Relaxed structures from a DFT study of the asymmetric 22.6° grain boundary (13 -11 3)/(7 13 -9) (Σ13) in CsCl-type RuAl

They can include metastable forms and reference structures, such as a clean host or a free molecule. Learned potentials proposed many of the starting structures, and made any amorphous part.

A form of the boundary (173 Al and 173 Ru atoms), relaxed in r2SCAN:
346
Lattice="11.1615 0 0.0125 -2.3917 13.7857 -0.0038 2.8321 3.4961 30.3591" pbc="T T T"
Ru 4.398 4.337 0.037
Al 4.376 1.775 0.064
Ru 2.024 12.958 0.173
Al 1.997 10.357 0.399
Ru 1.998 7.79 0.516
Ru 1.994 2.617 0.596
Al 2.021 5.197 0.594
Al -0.401 13.822 0.57
Ru -0.393 11.238 0.707
Al -0.394 8.671 0.813
Ru -0.388 6.057 0.973
Al -0.408 3.464 1.119
Ru 10.779 0.913 1.175
Ru 8.323 9.497 1.212
Al 8.359 12.116 1.175
Al 8.35 6.895 1.316
Ru 8.361 4.328 1.49
Al 8.395 1.752 1.663
Ru 5.958 12.968 1.739
Al 6 5.268 1.828
Ru 6.023 7.832 1.793
Al 5.916 10.376 1.777
Ru 6.003 2.676 1.904
Al 3.54 13.808 2.119
Ru 3.609 6.152 2.347
Ru 3.56 11.235 2.296
Ru 3.55 0.995 2.399
Al 3.598 3.579 2.377
Al 3.646 8.698 2.371
Al 1.257 12.29 2.4
Al 1.225 6.921 2.828
Ru 1.204 9.591 2.769
Ru 1.194 4.366 2.914
Al -1.335 10.414 2.915
Ru -1.138 13.038 2.915
Al 1.187 1.831 3.015
Ru 9.97 7.809 3.075
Al 9.96 5.199 3.289
Ru 9.971 2.694 3.547
Ru 7.512 11.301 3.493
Al 7.585 13.946 3.492
Al 7.621 8.726 3.643
Ru 7.638 6.134 3.696
Al 7.574 3.556 3.823
Ru 7.413 0.927 3.955
Al 5.117 1.905 4.03
Al 5.298 7.061 4.044
Al 5.119 12.109 4.104
Ru 5.257 4.512 4.153
Ru 5.266 9.534 4.299
Ru 0.497 11.166 4.471
Al 2.783 5.367 4.621
Ru 2.717 13.039 4.594
Ru 2.765 7.92 4.743
Al 0.486 14.053 4.727
Ru 2.878 2.807 4.773
Al 2.958 10.442 4.832
Al 0.302 8.448 4.868
Al 9.104 12.264 4.99
Ru 0.316 5.982 5.154
Al 9.248 6.991 5.341
Ru 9.37 9.739 5.351
Ru 0.602 0.929 5.455
Al 0.451 3.457 5.473
Al 8.797 1.984 5.64
Ru 6.691 13.193 5.764
Al 7.01 10.649 5.915
Al 6.82 5.611 5.98
Ru 9.111 4.446 6.05
Ru 7.251 8.043 6.197
Al 4.438 4.165 6.313
Ru 4.482 6.649 6.343
Ru 5.398 1.923 6.408
Al 4.244 13.615 6.477
Ru -0.022 12.235 6.551
Ru 4.59 11.235 6.659
Ru 0.843 9.808 6.754
Al 1.603 7.134 6.878
Al 5.186 8.918 7.019
Ru 2.181 4.718 7.051
Al 2.843 2.269 7.252
Ru 8.755 12.251 7.384
Al 7.915 14.621 7.353
Ru 10.226 7.587 7.529
Ru 1.558 13.785 7.484
Al 7.011 3.539 7.687
Al 10.966 5.134 7.828
Al 9.458 9.913 7.754
Ru 7.953 1.294 7.941
Ru 2.933 8.896 7.936
Al 2.363 11.433 7.875
Ru 0.543 2.647 8.157
Al 6.236 12.574 8.235
Ru 7 10.148 8.408
Ru 4.626 3.919 8.647
Al 3.659 6.306 8.555
Al -0.923 13.978 8.557
Ru 8.569 5.279 8.698
Al 7.851 7.734 8.707
Ru -0.085 11.492 8.938
Al 5.498 1.535 8.973
Ru 3.877 12.91 9.096
Al 0.596 9.012 9.177
Al 9.42 2.836 9.294
Ru 1.351 6.603 9.305
Al 4.618 10.427 9.324
Ru 5.381 7.932 9.482
Al 2.195 4.145 9.571
Ru 7.854 14.122 9.642
Ru 3.042 1.714 9.766
Al 6.221 5.502 9.898
Al 8.599 11.665 9.853
Ru 9.399 9.261 10.084
Al 1.502 13.105 10.118
Ru 7.054 3.087 10.176
Al 10.14 6.821 10.179
Ru 2.249 10.624 10.327
Ru 10.971 4.413 10.439
Al 3.022 8.171 10.54
Al 5.442 14.412 10.47
Ru 6.209 11.937 10.712
Al 11.822 1.977 10.755
Ru 3.819 5.705 10.897
Al 6.974 9.479 10.922
Ru -0.926 13.258 11.039
Al 4.631 3.266 11.134
Ru 7.792 7.05 11.165
Al 8.619 4.644 11.404
Al -0.139 10.805 11.406
Ru 3.048 14.628 11.419
Ru 0.636 8.361 11.583
Al 3.833 12.182 11.617
Ru 9.424 2.17 11.759
Al 1.422 5.923 11.802
Ru 4.615 9.717 11.858
Ru 2.232 3.494 12.06
Al 5.418 7.298 12.091
Al 7.82 13.474 12.061
Ru 8.603 11.03 12.298
Al 0.642 14.848 12.309
Ru 6.222 4.844 12.411
Al 9.398 8.59 12.539
Ru 1.455 12.405 12.612
Al 7.024 2.403 12.677
Ru 10.198 6.17 12.739
Al 2.236 9.96 12.83
Al 11.013 3.744 12.985
Ru 5.419 13.731 12.959
Ru 3.028 7.515 13.081
Al 6.206 11.277 13.202
Ru 9.417 15.07 13.281
Al 3.825 5.066 13.365
Ru 7.005 8.836 13.452
Al 10.21 12.623 13.546
Ru 4.622 2.623 13.63
Al 7.816 6.407 13.691
Ru -0.157 10.174 13.838
Ru 8.615 3.965 13.948
Al 3.03 13.963 13.908
Al 0.634 7.732 14.05
Ru 3.828 11.516 14.142
Al 7.021 15.299 14.239
Ru 1.432 5.296 14.309
Al 4.622 9.082 14.381
Ru 7.812 12.844 14.515
Al 2.23 2.853 14.568
Ru 5.426 6.645 14.64
Al 8.602 10.398 14.78
Ru 0.633 14.193 14.84
Al 6.223 4.197 14.905
Ru 9.4 7.962 15.022
Al 1.437 11.756 15.111
Ru 7.014 1.747 15.178
Al 10.198 5.524 15.245
Ru 2.236 9.317 15.334
Ru 11.003 3.087 15.516
Al 5.413 13.082 15.452
Al 3.034 6.882 15.576
Ru 6.21 10.634 15.716
Ru 3.824 4.435 15.841
Al 9.405 14.426 15.788
Al 7.014 8.198 15.975
Ru 10.204 11.984 16.047
Al 4.615 1.981 16.117
Ru 7.808 5.764 16.214
Al 11.002 9.547 16.306
Al 8.606 3.317 16.448
Ru 3.021 13.315 16.408
Ru 11.793 7.105 16.518
Al 3.82 10.872 16.665
Ru 7.014 14.657 16.726
Al 1.426 4.656 16.81
Ru 4.63 8.444 16.904
Al 7.811 12.213 16.991
Ru 2.218 2.209 17.075
Al 5.43 6.003 17.154
Ru 8.608 9.764 17.275
Ru 6.217 3.548 17.397
Al 0.623 13.535 17.371
Al 9.4 7.319 17.526
Ru 1.438 11.109 17.617
Ru 10.181 4.874 17.744
Al 4.611 14.876 17.679
Al 2.238 8.69 17.817
Ru 5.414 12.435 17.945
Al 10.994 2.431 18.048
Ru 3.033 6.25 18.058
Al 3.816 3.806 18.295
Al 6.217 9.982 18.266
Ru 9.404 13.786 18.296
Ru 7.021 7.562 18.499
Al 10.214 11.356 18.554
Ru 2.212 15.109 18.597
Al 7.803 5.098 18.739
Ru 11 8.919 18.773
Ru 8.587 2.651 18.938
Al 11.775 6.475 18.95
Al 3.017 12.636 18.952
Ru 3.844 10.23 19.191
Al 7.005 14.014 19.222
Ru 12.562 4.022 19.318
Al 4.662 7.8 19.434
Ru 7.817 11.574 19.459
Ru 5.427 5.342 19.644
Al -0.187 15.302 19.601
Al 8.614 9.108 19.816
Al 6.194 2.868 19.886
Ru 0.665 12.866 19.917
Ru 9.387 6.656 20.029
Al 10.134 4.174 20.238
Al 1.495 10.459 20.177
Ru 4.582 14.193 20.18
Ru 2.237 8.018 20.272
Al 3.036 5.614 20.503
Al 5.415 11.778 20.458
Ru 8.594 15.565 20.59
Ru 3.782 3.158 20.714
Al 9.441 13.134 20.785
Ru 6.255 9.348 20.874
Al 7.018 6.852 21.033
Ru 10.284 10.676 21.051
Al 2.215 14.444 21.063
Al 11.04 8.267 21.179
Ru 7.759 4.369 21.261
Ru 11.721 5.787 21.418
Al 6.137 15.745 21.383
Al 3.785 9.545 21.649
Ru 3.067 12 21.658
Ru 7.01 13.36 21.709
Al 12.559 3.301 21.799
Al 7.977 10.974 21.801
Ru 4.636 7.132 21.948
Al 5.4 4.705 22.121
Ru 11.093 14.633 22.199
Ru 8.703 8.383 22.42
Ru 3.683 15.986 22.415
Al 9.272 5.846 22.481
Al 0.67 12.145 22.528
Al 2.178 7.366 22.602
Al 4.625 13.74 22.669
Ru 1.41 9.692 22.827
Ru 10.078 3.494 22.873
Al 3.721 2.658 23.003
Ru 2.881 5.028 22.972
Al 8.793 15.011 23.104
Al 6.45 8.361 23.337
Ru 9.455 12.561 23.305
Al 10.033 10.145 23.478
Ru 10.793 7.472 23.602
Ru 7.046 6.044 23.697
Ru 11.658 5.044 23.805
Al 7.392 3.665 23.879
Ru 6.238 15.357 23.949
Ru 7.153 10.631 24.013
Al 7.198 13.114 24.044
Ru 4.385 9.236 24.159
Ru 2.525 12.834 24.306
Al 4.625 6.63 24.442
Al 4.816 11.668 24.376
Ru 4.945 4.086 24.592
Al 2.838 15.296 24.716
Al 11.184 13.822 24.883
Ru 11.034 16.35 24.901
Ru 2.266 7.54 25.005
Al 2.388 10.289 25.015
Ru 11.32 11.297 25.202
Al 2.532 5.015 25.366
Al 8.678 6.838 25.524
Al 11.334 8.831 25.488
Al 11.15 3.226 25.629
Ru 8.871 9.359 25.613
Ru 8.758 14.472 25.583
Al 8.853 11.912 25.735
Ru 8.919 4.24 25.762
Ru 11.139 6.114 25.885
Ru 6.37 7.745 26.057
Ru 6.379 12.767 26.203
Al 6.517 5.17 26.252
Al 6.337 10.218 26.312
Al 6.519 15.375 26.326
Ru 4.223 16.352 26.401
Al 4.062 13.724 26.533
Al 4.015 8.553 26.713
Ru 3.998 11.146 26.66
Ru 1.665 14.585 26.81
Al 4.051 3.333 26.864
Ru 4.124 5.979 26.863
Al 1.676 12.081 27.067
Ru 1.666 9.47 27.281
Al 10.449 15.449 27.341
Ru 12.774 4.242 27.441
Al 12.971 6.866 27.441
Ru 10.442 12.914 27.442
Al 10.41 10.358 27.528
Ru 10.432 7.689 27.587
Al 10.379 4.99 27.956
Al 7.989 8.582 27.985
Ru 8.027 11.127 28.01
Al 8.038 13.7 27.979
Ru 8.086 16.284 27.957
Ru 8.076 6.045 28.06
Al 8.096 3.471 28.237
Al 5.636 12.012 28.528
Ru 5.633 14.603 28.453
Ru 5.678 4.312 28.617
Al 5.72 6.904 28.579
Ru 5.613 9.447 28.563
Al 3.241 15.527 28.693
Ru 3.275 12.951 28.866
Al 3.286 10.384 29.04
Ru 3.313 7.782 29.144
Al 3.277 5.163 29.181
Al 12.044 13.815 29.237
Ru 0.857 16.366 29.181
Ru 12.024 11.223 29.383
Al 12.03 8.608 29.543
Ru 12.029 6.041 29.65
Al 12.037 3.457 29.786
Ru 9.637 9.489 29.841
Al 9.615 12.083 29.762
Ru 9.642 14.663 29.76
Al 9.639 6.922 29.957
Ru 9.612 4.322 30.183
Ru 7.238 12.942 30.319
Al 7.26 15.504 30.292
Al 7.217 10.389 30.359

A form of the boundary (182 Al and 182 Ru atoms), relaxed in r2SCAN:
364
Lattice="11.1615 0 0.0039 -2.3917 13.7857 0 -1.7056 0.2344 31.8666" pbc="T T T"
Al 5.581 0 0
Ru 3.168 11.201 0.088
Al 3.177 8.611 0.192
Al 3.203 3.469 0.343
Ru 3.184 6.042 0.275
Ru 3.206 0.883 0.416
Al 0.803 12.09 0.511
Ru 0.794 9.497 0.612
Al 0.789 6.907 0.716
Ru 0.786 4.336 0.788
Al 0.791 1.754 0.865
Ru -1.588 12.964 0.922
Al -1.578 10.397 0.981
Ru 9.577 7.793 1.12
Al 9.568 5.206 1.237
Ru 9.547 2.622 1.332
Al 9.552 0.034 1.392
Ru 7.166 11.243 1.431
Al 7.165 8.66 1.52
Ru 7.191 6.078 1.632
Ru 7.174 0.923 1.845
Al 7.185 3.508 1.763
Al 4.777 12.124 1.905
Al 4.795 6.979 2.042
Ru 4.768 9.552 1.973
Ru 4.803 4.4 2.128
Al 4.801 1.813 2.24
Al 2.391 10.425 2.448
Ru 2.404 13.009 2.352
Ru 2.379 7.833 2.525
Ru 2.399 2.678 2.638
Al 2.353 5.237 2.591
Al 2.41 0.111 2.713
Ru 0.001 11.295 2.84
Al 0.007 8.684 2.986
Al 0.009 3.551 3.126
Ru -0.014 6.116 3.077
Ru -0.016 0.969 3.169
Al 8.727 12.171 3.201
Ru 8.801 9.595 3.269
Al 8.787 6.998 3.477
Ru 8.789 4.423 3.601
Al 8.771 1.84 3.703
Al 6.376 10.461 3.739
Ru 6.351 13.046 3.73
Ru 6.396 7.875 3.837
Al 6.393 5.288 3.992
Ru 6.395 2.703 4.103
Al 6.369 0.122 4.24
Ru 3.943 6.174 4.321
Al 4.002 8.786 4.291
Ru 4.008 11.363 4.254
Al 3.997 3.611 4.38
Ru 4.01 1.035 4.569
Al 1.63 12.21 4.695
Ru 1.573 9.633 4.779
Al 1.6 1.887 4.882
Al 1.55 7.024 4.897
Ru 1.597 4.454 4.987
Ru -0.825 13.055 4.951
Al -0.853 10.427 5.154
Ru -0.792 7.881 5.397
Al 10.324 0.192 5.486
Ru -0.755 2.801 5.484
Al -0.759 5.354 5.531
Al 8.062 8.858 5.463
Ru 7.965 11.388 5.534
Ru 7.991 6.242 5.876
Al 7.98 3.614 5.962
Al 5.48 7.027 5.984
Ru 7.945 1.02 6.058
Ru 5.691 9.669 6.103
Al 5.595 12.278 6.131
Ru 5.495 4.432 6.298
Al 5.572 1.855 6.449
Al 3.217 10.611 6.487
Al 3.133 0.134 6.641
Ru 3.157 8.034 6.59
Al 3.231 5.49 6.677
Ru 3.161 2.895 6.753
Ru 3.165 13.094 6.803
Ru 0.618 11.329 6.956
Ru 0.885 1.125 7.192
Al 0.749 8.796 7.214
Al -1.626 12.243 7.186
Al 0.83 3.721 7.43
Ru 0.94 6.225 7.436
Al 7.271 7.879 7.646
Al 9.551 2.019 7.653
Ru -1.747 9.525 7.738
Al 7.334 10.798 7.828
Ru 9.569 4.549 7.971
Al 7.043 5.173 8.008
Al -1.34 7.031 8.002
Ru 7.396 13.3 7.978
Al 4.618 9.096 8.154
Ru 7.097 2.714 8.355
Ru 5.008 6.594 8.426
Al 7.405 0.226 8.574
Ru 5.153 11.491 8.626
Al 4.826 3.438 8.723
Ru 2.927 1.603 8.765
Ru 2.316 10.184 8.817
Al 1.449 12.665 8.759
Al 2.587 7.603 9.006
Ru 3.034 5.053 9.24
Ru -1.06 13.074 9.404
Al 0.305 1.606 9.474
Ru 5.081 0.775 9.638
Ru 6.679 9.137 9.566
Al -0.292 10.609 9.552
Ru 7.683 6.725 9.803
Ru 0.269 8.144 9.756
Al 0.773 5.658 10.006
Ru 9.1 1.78 10.109
Al 8.332 4.15 10.058
Al 3.484 11.955 10.263
Ru 8.362 10.865 10.429
Ru 2.086 3.191 10.459
Ru 4.341 9.379 10.534
Al 7.594 13.23 10.479
Ru 5.914 4.618 10.651
Al 5.194 7.02 10.816
Al -1.994 8.499 10.823
Al 2.739 0.663 11.045
Al 6.702 2.156 11.035
Ru -1.389 5.956 11.07
Ru 1.177 12.087 11.079
Ru 5.146 13.473 11.238
Al 1.856 9.595 11.281
Al -0.474 3.431 11.418
Ru 2.706 7.152 11.452
Al 5.974 11.068 11.541
Ru 0.357 1.006 11.803
Al 3.605 4.796 11.856
Ru 4.34 2.358 11.987
Ru 6.794 8.573 11.994
Al -1.24 12.348 11.978
Ru -0.465 9.926 12.142
Al 7.472 6.049 12.269
Al 2.775 13.691 12.298
Ru 8.32 3.636 12.414
Al 0.322 7.448 12.357
Ru 1.13 4.965 12.604
Ru 3.566 11.183 12.595
Al 9.108 1.201 12.659
Al 4.303 8.707 12.946
Ru 7.534 12.546 12.897
Al 1.97 2.559 13.059
Ru 5.14 6.321 13.158
Al 8.373 10.164 13.159
Al 5.924 3.878 13.304
Ru 9.105 7.676 13.381
Ru 0.371 13.861 13.375
Al 1.162 11.406 13.548
Ru 6.72 1.446 13.552
Al -1.247 5.228 13.629
Ru 1.916 8.971 13.747
Al 5.139 12.794 13.802
Ru -0.456 2.781 13.945
Al 2.706 6.542 13.986
Ru 5.957 10.312 14.096
Al 0.348 0.329 14.261
Ru 3.541 4.121 14.309
Al 4.358 1.695 14.521
Al 6.742 7.856 14.501
Ru -1.232 11.681 14.477
Ru 7.535 5.414 14.691
Al -0.46 9.24 14.661
Ru 2.744 12.999 14.816
Al 8.319 2.977 14.905
Ru 0.325 6.781 14.898
Ru 9.117 0.544 15.134
Al 3.531 10.531 15.067
Al 1.135 4.347 15.203
Ru 4.335 8.096 15.381
Al 7.532 11.896 15.414
Ru 1.955 1.903 15.546
Al 5.154 5.673 15.64
Ru 8.329 9.455 15.686
Ru 5.93 3.244 15.835
Al 0.35 13.217 15.837
Al -2.043 7.011 15.934
Al 6.725 0.805 16.03
Ru 1.145 10.778 16.032
Ru -1.254 4.567 16.181
Al 1.922 8.349 16.227
Ru 5.12 12.119 16.321
Al -0.456 2.126 16.453
Ru 2.741 5.926 16.486
Al 5.94 9.675 16.664
Ru -2.042 13.478 16.733
Al 3.544 3.491 16.8
Ru 6.75 7.241 16.969
Al -1.244 11.045 16.963
Ru 4.331 1.023 17.051
Al 7.535 4.782 17.206
Ru -0.46 8.608 17.176
Al 2.717 12.327 17.346
Ru 8.307 2.341 17.391
Al 0.333 6.166 17.366
Ru 3.534 9.901 17.558
Al 6.728 13.693 17.606
Ru 1.119 3.71 17.771
Al 4.369 7.48 17.882
Ru 7.531 11.241 17.922
Al 1.936 1.228 18.065
Ru 5.159 5.051 18.12
Al 8.322 8.794 18.238
Al 5.914 2.616 18.319
Ru 0.355 12.576 18.315
Ru 6.705 0.161 18.492
Ru -2.03 6.346 18.486
Al 1.152 10.144 18.563
Al -1.298 3.858 18.708
Ru 1.935 7.701 18.709
Al 5.106 11.463 18.808
Al 2.772 5.315 18.922
Ru -0.459 1.476 18.97
Al -2.033 12.821 19.208
Ru 3.51 2.839 19.272
Ru 5.945 9.057 19.264
Al 6.753 6.574 19.51
Ru -1.244 10.386 19.453
Al 4.3 0.331 19.57
Al -0.397 7.973 19.598
Ru 7.541 4.096 19.725
Al 8.315 1.674 19.889
Ru 0.281 5.449 19.873
Ru 2.736 11.664 19.88
Al 3.47 9.226 20.011
Ru 6.718 13.016 20.064
Al 1.101 2.954 20.326
Ru 4.37 6.87 20.415
Al 7.55 10.591 20.449
Ru 1.929 0.549 20.629
Al 5.219 4.426 20.586
Ru 5.899 1.935 20.788
Ru 8.464 8.066 20.797
Al 0.373 11.866 20.832
Al 4.336 13.359 20.822
Al 9.069 5.523 21.044
Al 1.881 7.002 21.052
Ru 1.161 9.404 21.217
Ru 2.734 4.643 21.333
Al -0.519 0.792 21.388
Ru -1.287 3.157 21.438
Ru 4.989 10.831 21.408
Al 3.592 2.067 21.604
Al -1.257 9.872 21.809
Ru -2.025 12.242 21.758
Al 6.302 8.364 21.861
Ru 6.806 5.878 22.111
Ru -0.607 7.297 22.064
Ru 1.994 13.247 22.229
Al 7.367 3.413 22.315
Ru 0.396 4.885 22.301
Al 6.77 12.416 22.393
Ru 8.135 0.948 22.463
Ru 4.041 8.969 22.627
Al 4.488 6.419 22.861
Al 5.627 1.357 23.109
Ru 4.759 3.838 23.05
Al 2.249 10.584 23.144
Ru 4.148 12.419 23.102
Ru 1.922 2.531 23.241
Al -0.329 13.796 23.294
Ru 2.067 7.428 23.441
Ru -0.022 11.308 23.512
Al 2.457 4.926 23.714
Ru -0.321 0.722 23.89
Al 8.415 6.991 23.865
Al 0.032 8.849 23.859
Ru -2.494 9.473 23.896
Al -0.259 3.224 24.039
Ru 8.822 4.497 24.129
Al -0.196 6.143 24.221
Al -2.476 12.003 24.214
Ru 6.135 7.797 24.431
Al 6.246 10.301 24.437
Al 8.701 1.779 24.681
Al 6.326 5.226 24.653
Ru 6.19 12.897 24.675
Ru 6.457 2.693 24.911
Ru 3.911 0.928 25.064
Ru 3.914 11.127 25.114
Al 3.844 8.532 25.191
Al 3.942 13.888 25.226
Ru 3.918 5.988 25.277
Al 3.858 3.411 25.381
Al 1.503 12.167 25.418
Ru 1.58 9.59 25.569
Al 1.48 1.744 25.736
Ru 1.385 4.353 25.764
Ru -0.87 13.002 25.809
Al 1.595 6.995 25.883
Al -0.905 10.408 25.905
Ru -0.916 7.78 25.991
Ru -0.89 2.634 26.333
Al 7.834 8.668 26.336
Al -0.987 5.164 26.405
Ru 7.83 11.221 26.384
Al -3.249 13.83 26.381
Ru 7.867 6.141 26.47
Al 7.928 3.595 26.713
Ru 7.9 0.967 26.916
Ru 5.478 9.568 26.881
Al 5.525 6.998 26.97
Al 5.476 12.135 26.985
Ru 5.502 4.389 27.088
Al 5.445 1.812 27.172
Ru 3.065 12.987 27.298
Ru 3.132 7.848 27.546
Al 3.078 10.411 27.487
Ru 3.067 2.659 27.613
Al 3.073 5.236 27.576
Al 0.707 13.9 27.627
Ru 0.68 11.319 27.764
Al 0.682 8.734 27.875
Ru 0.679 6.147 28.031
Ru 0.724 0.976 28.138
Al 0.699 3.561 28.128
Al -1.696 12.182 28.164
Ru -1.714 9.599 28.266
Al -1.712 7.024 28.39
Ru -1.726 4.427 28.598
Al -1.652 1.851 28.667
Al 7.066 10.471 28.742
Ru 7.092 13.053 28.698
Ru 7.089 7.906 28.79
Al 7.069 5.338 28.881
Ru 7.075 2.727 29.027
Ru 4.676 11.344 29.229
Al 4.665 13.911 29.154
Ru 4.696 6.189 29.342
Al 4.722 8.785 29.276
Al 4.684 3.597 29.419
Ru 4.672 1.013 29.516
Al 2.274 12.209 29.627
Ru 2.272 9.622 29.74
Al 2.28 7.043 29.825
Ru 2.307 4.47 29.894
Al 2.299 1.898 29.962
Ru -0.099 13.099 30.022
Al -0.11 10.514 30.104
Ru -0.116 7.944 30.235
Al -0.09 5.362 30.347
Ru -0.091 2.779 30.436
Ru -2.472 11.4 30.535
Al -2.477 13.988 30.475
Al -2.493 8.816 30.63
Ru -2.502 6.229 30.747
Ru 8.663 1.058 30.945
Al 8.654 3.625 30.886
Al 6.284 12.268 31.002
Ru 6.289 9.686 31.079
Al 6.286 7.115 31.151
Ru 6.281 4.525 31.255
Al 6.272 1.932 31.356
Al 3.872 10.553 31.524
Ru 3.87 13.139 31.451
Ru 3.891 7.98 31.592
Al 3.898 5.411 31.675
Ru 3.907 2.821 31.779
